Relaxed structures: Pm-3m Fe4N(110) on R-3c LaAlO3(11-20)

2 cells of Fe4N(110) on 1 of LaAlO3(11-20), with [1-10] along [1-10-1]; the film is strained by −0.2% and −0.5% in the plane and +0.4% along its normal. The learned potential PET-MAD placed the film on the substrate, for up to three pairs of terminations. DFT then relaxed up to 6 Å on each side of the interface, with the rest of the substrate held and the rest of the film rigid, and the same atoms of each slab alone.

The interface (14 Al, 40 Fe, 14 La, 10 N and 42 O atoms), relaxed in r2SCAN+rVV10:
120
Lattice="5.3394 0 0 -0.0204 7.5582 0 0 0 44.8" pbc="T T F"
O 1.657 0.021 6.506
O 1.631 3.772 6.55
O 5.159 5.679 7.353
La 2.603 1.896 7.493
O 5.227 1.883 7.52
La 2.596 5.682 7.474
Al 0.139 3.81 7.62
Al 0.149 7.535 7.598
O 3.912 3.824 8.702
O 3.961 7.517 8.781
O 1.243 7.45 9.023
O 1.189 3.871 9.091
O 2.647 1.891 10.094
Al 2.665 0.006 10.218
La 5.32 1.877 10.221
Al 2.667 3.773 10.217
La 5.282 5.689 10.245
O 2.71 5.666 10.336
O 4.091 3.672 11.46
O 1.333 0.093 11.571
O 3.996 0.099 11.565
O 1.436 3.693 11.68
O -0.015 5.669 12.745
Al 0 0 12.895
La 2.665 1.89 12.895
Al -0.01 3.779 12.895
La 2.654 5.669 12.895
O -0.005 1.89 13.046
O 3.919 3.885 14.157
O 1.39 7.452 14.157
O 1.249 3.885 14.308
O 4.06 7.452 14.308
O 2.665 1.89 15.419
Al 2.67 0 15.57
La -0.005 1.89 15.57
Al 2.659 3.779 15.57
La -0.015 5.669 15.57
O 2.654 5.669 15.72
O 1.26 0.106 16.832
O 4.07 3.673 16.832
O 3.929 0.106 16.983
O 1.4 3.673 16.983
O -0.015 5.669 18.094
Al 0 0 18.245
La 2.665 1.89 18.245
Al -0.01 3.779 18.245
La 2.654 5.669 18.245
O -0.005 1.89 18.395
O 1.423 7.469 19.468
O 1.302 3.874 19.592
O 3.976 3.867 19.578
O 4.089 7.47 19.7
O 2.692 1.888 20.814
La 5.304 1.907 20.916
Al 2.638 3.79 20.927
La 5.318 5.655 20.914
Al 2.639 7.549 20.927
O 2.66 5.672 21.029
O 1.191 0.062 22.076
O 1.271 3.714 22.175
O 3.916 3.734 22.373
O 3.836 0.047 22.474
Al 0.059 0.018 23.49
Al 0.058 3.765 23.519
O 5.249 5.671 23.48
O 5.255 1.889 23.59
La 2.631 1.903 23.692
La 2.631 5.661 23.666
O 1.446 3.807 24.736
O 1.437 7.538 24.69
N 3.378 1.893 26.2
N 3.378 5.68 26.199
Fe 3.629 0.006 26.385
Fe 3.606 3.789 26.365
Fe 0.849 0.002 26.47
Fe 0.819 3.79 26.491
Fe 4.746 1.898 27.517
Fe 4.739 5.676 27.52
Fe 2.089 1.896 27.635
Fe 2.085 5.675 27.638
Fe 3.312 0.007 28.944
Fe 3.304 3.785 28.946
Fe 0.629 0.006 28.971
N 0.649 1.896 28.956
Fe 0.62 3.785 28.986
N 0.642 5.674 28.957
Fe 1.905 1.892 30.34
Fe 4.568 1.89 30.262
Fe 1.896 5.678 30.341
Fe 4.559 5.677 30.262
Fe 0.593 0.005 31.647
Fe 3.263 0.005 31.647
N 3.258 1.895 31.647
Fe 0.583 3.784 31.647
Fe 3.253 3.784 31.647
N 3.247 5.674 31.647
Fe 1.923 1.895 32.992
Fe 4.592 1.895 32.992
Fe 1.913 5.674 32.992
Fe 4.582 5.674 32.992
Fe 0.593 0.005 34.336
Fe 3.263 0.005 34.336
N 0.588 1.895 34.336
Fe 0.583 3.784 34.336
Fe 3.253 3.784 34.336
N 0.578 5.674 34.336
Fe 1.923 1.895 35.681
Fe 4.592 1.895 35.681
Fe 1.913 5.674 35.681
Fe 4.582 5.674 35.681
Fe 0.593 0.005 37.025
Fe 3.263 0.005 37.025
N 3.258 1.895 37.025
Fe 0.583 3.784 37.025
Fe 3.253 3.784 37.025
N 3.247 5.674 37.025
Fe 1.923 1.895 38.369
Fe 4.592 1.895 38.369
Fe 1.913 5.674 38.369
Fe 4.582 5.674 38.369

The strained slab of Pm-3m Fe4N(110) alone (40 Fe and 10 N atoms), relaxed in r2SCAN+rVV10:
50
Lattice="5.3394 0 0 -0.0204 7.5582 0 0 0 25.6" pbc="T T F"
N 3.098 1.897 6.694
N 3.088 5.676 6.694
Fe 2.962 0.007 6.766
Fe 2.952 3.786 6.766
Fe 0.349 0.007 7.142
Fe 0.339 3.786 7.142
Fe 1.738 1.898 8.016
Fe 1.728 5.677 8.016
Fe 4.383 1.896 8.085
Fe 4.373 5.675 8.085
Fe 3.117 0.007 9.37
N 0.434 1.897 9.44
Fe 3.107 3.786 9.37
N 0.424 5.676 9.44
Fe 0.453 0.007 9.491
Fe 0.443 3.787 9.491
Fe 1.803 1.897 10.759
Fe 4.458 1.896 10.797
Fe 1.793 5.676 10.759
Fe 4.447 5.675 10.797
Fe 0.451 0.007 12.128
Fe 3.12 0.007 12.128
N 3.115 1.896 12.128
Fe 0.441 3.786 12.128
Fe 3.11 3.786 12.128
N 3.105 5.675 12.128
Fe 1.78 1.896 13.472
Fe 4.45 1.896 13.472
Fe 1.77 5.675 13.472
Fe 4.44 5.675 13.472
Fe 0.451 0.007 14.817
Fe 3.12 0.007 14.817
N 0.446 1.896 14.817
Fe 0.441 3.786 14.817
Fe 3.11 3.786 14.817
N 0.435 5.675 14.817
Fe 1.78 1.896 16.161
Fe 4.45 1.896 16.161
Fe 1.77 5.675 16.161
Fe 4.44 5.675 16.161
Fe 0.451 0.007 17.506
Fe 3.12 0.007 17.506
N 3.115 1.896 17.506
Fe 0.441 3.786 17.506
Fe 3.11 3.786 17.506
N 3.105 5.675 17.506
Fe 1.78 1.896 18.85
Fe 4.45 1.896 18.85
Fe 1.77 5.675 18.85
Fe 4.44 5.675 18.85

The interface (14 Al, 40 Fe, 14 La, 10 N and 42 O atoms), relaxed in r2SCAN+rVV10:
120
Lattice="5.3394 0 0 -0.0204 7.5582 0 0 0 44.8" pbc="T T F"
O 1.657 0.021 6.514
O 1.631 3.772 6.558
O 5.159 5.679 7.361
La 2.603 1.896 7.501
O 5.227 1.883 7.528
La 2.596 5.682 7.482
Al 0.139 3.81 7.628
Al 0.149 7.535 7.606
O 3.912 3.824 8.71
O 3.961 7.517 8.789
O 1.243 7.45 9.031
O 1.189 3.871 9.099
O 2.647 1.891 10.102
Al 2.665 0.006 10.226
La 5.32 1.877 10.229
Al 2.667 3.773 10.225
O 2.71 5.666 10.345
La 5.282 5.689 10.253
O 4.091 3.672 11.468
O 1.333 0.093 11.579
O 3.996 0.099 11.573
O 1.436 3.693 11.688
O -0.015 5.669 12.753
Al 0 0 12.903
La 2.665 1.89 12.903
Al -0.01 3.779 12.903
La 2.654 5.669 12.903
O -0.005 1.89 13.054
O 3.919 3.885 14.165
O 1.39 7.452 14.165
O 1.249 3.885 14.316
O 4.06 7.452 14.316
O 2.665 1.89 15.428
Al 2.67 0 15.578
La -0.005 1.89 15.578
Al 2.659 3.779 15.578
La -0.015 5.669 15.578
O 2.654 5.669 15.728
O 1.26 0.106 16.84
O 4.07 3.673 16.84
O 3.929 0.106 16.991
O 1.4 3.673 16.991
O -0.015 5.669 18.102
Al 0 0 18.253
La 2.665 1.89 18.253
Al -0.01 3.779 18.253
La 2.654 5.669 18.253
O -0.005 1.89 18.403
O 1.414 7.465 19.49
O 1.301 3.878 19.609
O 3.973 3.87 19.577
O 4.082 7.468 19.697
O 2.687 1.889 20.818
La 5.319 1.901 20.931
Al 2.647 3.787 20.934
La -0.009 5.66 20.919
Al 2.647 7.552 20.937
O 2.668 5.671 21.049
O 1.221 0.062 22.116
O 1.3 3.713 22.203
O 3.854 0.059 22.447
O 3.929 3.723 22.357
O 5.28 5.668 23.439
Al 0.045 0.013 23.515
Al 0.05 3.765 23.523
O 5.296 1.889 23.565
La 2.66 5.663 23.641
La 2.653 1.9 23.692
O 1.418 3.82 24.79
O 1.424 7.526 24.754
Fe 0.116 7.55 26.241
Fe 0.12 3.796 26.258
Fe 2.524 3.796 26.368
Fe 2.517 7.545 26.355
N 4.05 0.004 27.43
N 4.034 3.782 27.444
Fe 4.043 1.891 27.499
Fe 4.048 5.673 27.511
Fe 1.359 1.89 27.577
Fe 1.355 5.672 27.603
Fe 0.027 0.004 28.845
Fe 2.769 0.005 28.884
Fe 0.014 3.775 28.852
Fe 2.757 3.781 28.892
N 1.381 0.002 30.19
Fe 1.385 1.891 30.211
Fe 4.061 1.89 30.21
N 1.37 3.781 30.193
Fe 1.378 5.672 30.213
Fe 4.054 5.672 30.211
Fe 0.048 0.002 31.534
Fe 2.718 0.002 31.534
Fe 0.038 3.781 31.534
Fe 2.708 3.781 31.534
N 4.053 0.002 32.879
Fe 1.378 1.892 32.879
Fe 4.047 1.892 32.879
N 4.042 3.781 32.879
Fe 1.368 5.671 32.879
Fe 4.037 5.671 32.879
Fe 0.048 0.002 34.223
Fe 2.718 0.002 34.223
Fe 0.038 3.781 34.223
Fe 2.708 3.781 34.223
N 1.383 0.002 35.568
Fe 1.378 1.892 35.568
Fe 4.047 1.892 35.568
N 1.373 3.781 35.568
Fe 1.368 5.671 35.568
Fe 4.037 5.671 35.568
Fe 0.048 0.002 36.912
Fe 2.718 0.002 36.912
Fe 0.038 3.781 36.912
Fe 2.708 3.781 36.912
N 4.053 0.002 38.257
Fe 1.378 1.892 38.257
Fe 4.047 1.892 38.257
N 4.042 3.781 38.257
Fe 1.368 5.671 38.257
Fe 4.037 5.671 38.257

The strained slab of Pm-3m Fe4N(110) alone (40 Fe and 10 N atoms), relaxed in r2SCAN+rVV10:
50
Lattice="5.3394 0 0 -0.0204 7.5582 0 0 0 25.6" pbc="T T F"
Fe 0.333 0.017 6.897
Fe 0.323 3.77 6.899
Fe 2.637 3.794 6.896
Fe 2.627 7.549 6.894
N 4.159 0.003 8.028
N 4.149 3.782 8.028
Fe 1.479 1.892 8.133
Fe 4.124 1.892 8.147
Fe 1.48 5.672 8.133
Fe 4.174 5.672 8.147
Fe 0.13 0.004 9.46
Fe 2.847 0.002 9.459
Fe 0.12 3.78 9.459
Fe 2.836 3.786 9.459
N 1.488 0.003 10.787
Fe 1.473 1.893 10.8
Fe 4.146 1.893 10.806
N 1.478 3.782 10.787
Fe 1.482 5.672 10.8
Fe 4.149 5.672 10.806
Fe 0.153 0.003 12.128
Fe 2.823 0.003 12.128
Fe 0.143 3.782 12.128
Fe 2.813 3.782 12.128
N 4.158 0.003 13.472
Fe 1.483 1.893 13.472
Fe 4.152 1.893 13.472
N 4.147 3.782 13.472
Fe 1.473 5.672 13.472
Fe 4.142 5.672 13.472
Fe 0.153 0.003 14.817
Fe 2.823 0.003 14.817
Fe 0.143 3.782 14.817
Fe 2.813 3.782 14.817
N 1.488 0.003 16.161
Fe 1.483 1.893 16.161
Fe 4.152 1.893 16.161
N 1.478 3.782 16.161
Fe 1.473 5.672 16.161
Fe 4.142 5.672 16.161
Fe 0.153 0.003 17.506
Fe 2.823 0.003 17.506
Fe 0.143 3.782 17.506
Fe 2.813 3.782 17.506
N 4.158 0.003 18.85
Fe 1.483 1.893 18.85
Fe 4.152 1.893 18.85
N 4.147 3.782 18.85
Fe 1.473 5.672 18.85
Fe 4.142 5.672 18.85

The interface (14 Al, 40 Fe, 14 La, 10 N and 42 O atoms), relaxed in r2SCAN+rVV10:
120
Lattice="5.3394 0 0 -0.0204 7.5582 0 0 0 46.08" pbc="T T F"
O 3.661 0.018 7.138
O 1.663 3.761 7.134
O -0.013 5.671 8.041
La 2.662 1.891 8.102
La 2.653 5.672 8.061
O -0.005 1.888 8.166
Al 0.2 3.797 8.227
Al 5.107 7.542 8.229
O 3.891 3.825 9.238
O 1.415 7.513 9.247
O 1.177 3.83 9.737
O 4.129 7.504 9.738
O 2.667 1.89 10.721
Al 2.667 0.007 10.825
La -0.005 1.89 10.828
Al 2.662 3.771 10.824
La -0.015 5.671 10.848
O 2.654 5.668 10.916
O 1.22 0.08 12.041
O 4.11 3.7 12.039
O 3.873 0.086 12.307
O 1.455 3.691 12.307
O -0.015 5.669 13.352
Al 0 0 13.502
La 2.665 1.89 13.502
Al -0.01 3.779 13.502
La 2.654 5.669 13.502
O -0.005 1.89 13.653
O 3.919 3.885 14.764
O 1.39 7.452 14.764
O 1.249 3.885 14.915
O 4.06 7.452 14.915
O 2.665 1.89 16.027
Al 2.67 0 16.177
La -0.005 1.89 16.177
Al 2.659 3.779 16.177
La -0.015 5.669 16.177
O 2.654 5.669 16.328
O 1.26 0.106 17.439
O 4.07 3.673 17.439
O 3.929 0.106 17.59
O 1.4 3.673 17.59
O -0.015 5.669 18.701
Al 0 0 18.852
La 2.665 1.89 18.852
Al -0.01 3.779 18.852
La 2.654 5.669 18.852
O -0.005 1.89 19.002
O 3.875 3.866 20.064
O 1.435 7.472 20.066
O 1.21 3.855 20.326
O 4.101 7.483 20.326
O 2.665 1.889 21.433
La -0.004 1.889 21.511
Al 2.673 3.79 21.54
La -0.015 5.669 21.518
Al 2.639 7.547 21.541
O 2.656 5.668 21.627
O 1.199 0.049 22.67
O 4.133 3.73 22.673
O 3.825 0.04 23.12
O 1.507 3.741 23.117
O -0.014 5.668 24.049
Al 0.08 0.013 24.08
O -0.002 1.888 24.147
Al 5.255 3.765 24.078
La 2.666 1.889 24.346
La 2.656 5.669 24.321
O 3.997 3.803 25.385
O 1.321 7.535 25.387
N 2.676 1.889 26.898
N 2.666 5.669 26.906
Fe 2.401 3.781 27.021
Fe 5.156 3.787 26.985
Fe 0.172 7.551 26.99
Fe 2.924 7.557 27.022
Fe 1.329 1.86 28.205
Fe 4.021 1.92 28.208
Fe 4.01 5.641 28.213
Fe 1.32 5.696 28.21
Fe 0.04 0.001 29.61
Fe 2.692 0 29.611
N 0.007 1.89 29.597
Fe 2.66 3.78 29.608
Fe 5.314 3.779 29.611
N -0.003 5.669 29.601
Fe 1.343 1.902 30.956
Fe 4.013 1.878 30.956
Fe 1.332 5.658 30.958
Fe 4.004 5.679 30.958
Fe 0.014 0 32.301
Fe 2.684 0 32.301
N 2.679 1.89 32.301
Fe 0.004 3.779 32.301
Fe 2.673 3.779 32.301
N 2.668 5.669 32.301
Fe 1.344 1.89 33.646
Fe 4.013 1.89 33.646
Fe 1.334 5.669 33.646
Fe 4.003 5.669 33.646
Fe 0.014 0 34.99
Fe 2.684 0 34.99
N 0.009 1.89 34.99
Fe 0.004 3.779 34.99
Fe 2.673 3.779 34.99
N -0.001 5.669 34.99
Fe 1.344 1.89 36.335
Fe 4.013 1.89 36.335
Fe 1.334 5.669 36.335
Fe 4.003 5.669 36.335
Fe 0.014 0 37.679
Fe 2.684 0 37.679
N 2.679 1.89 37.679
Fe 0.004 3.779 37.679
Fe 2.673 3.779 37.679
N 2.668 5.669 37.679
Fe 1.344 1.89 39.024
Fe 4.013 1.89 39.024
Fe 1.334 5.669 39.024
Fe 4.003 5.669 39.024
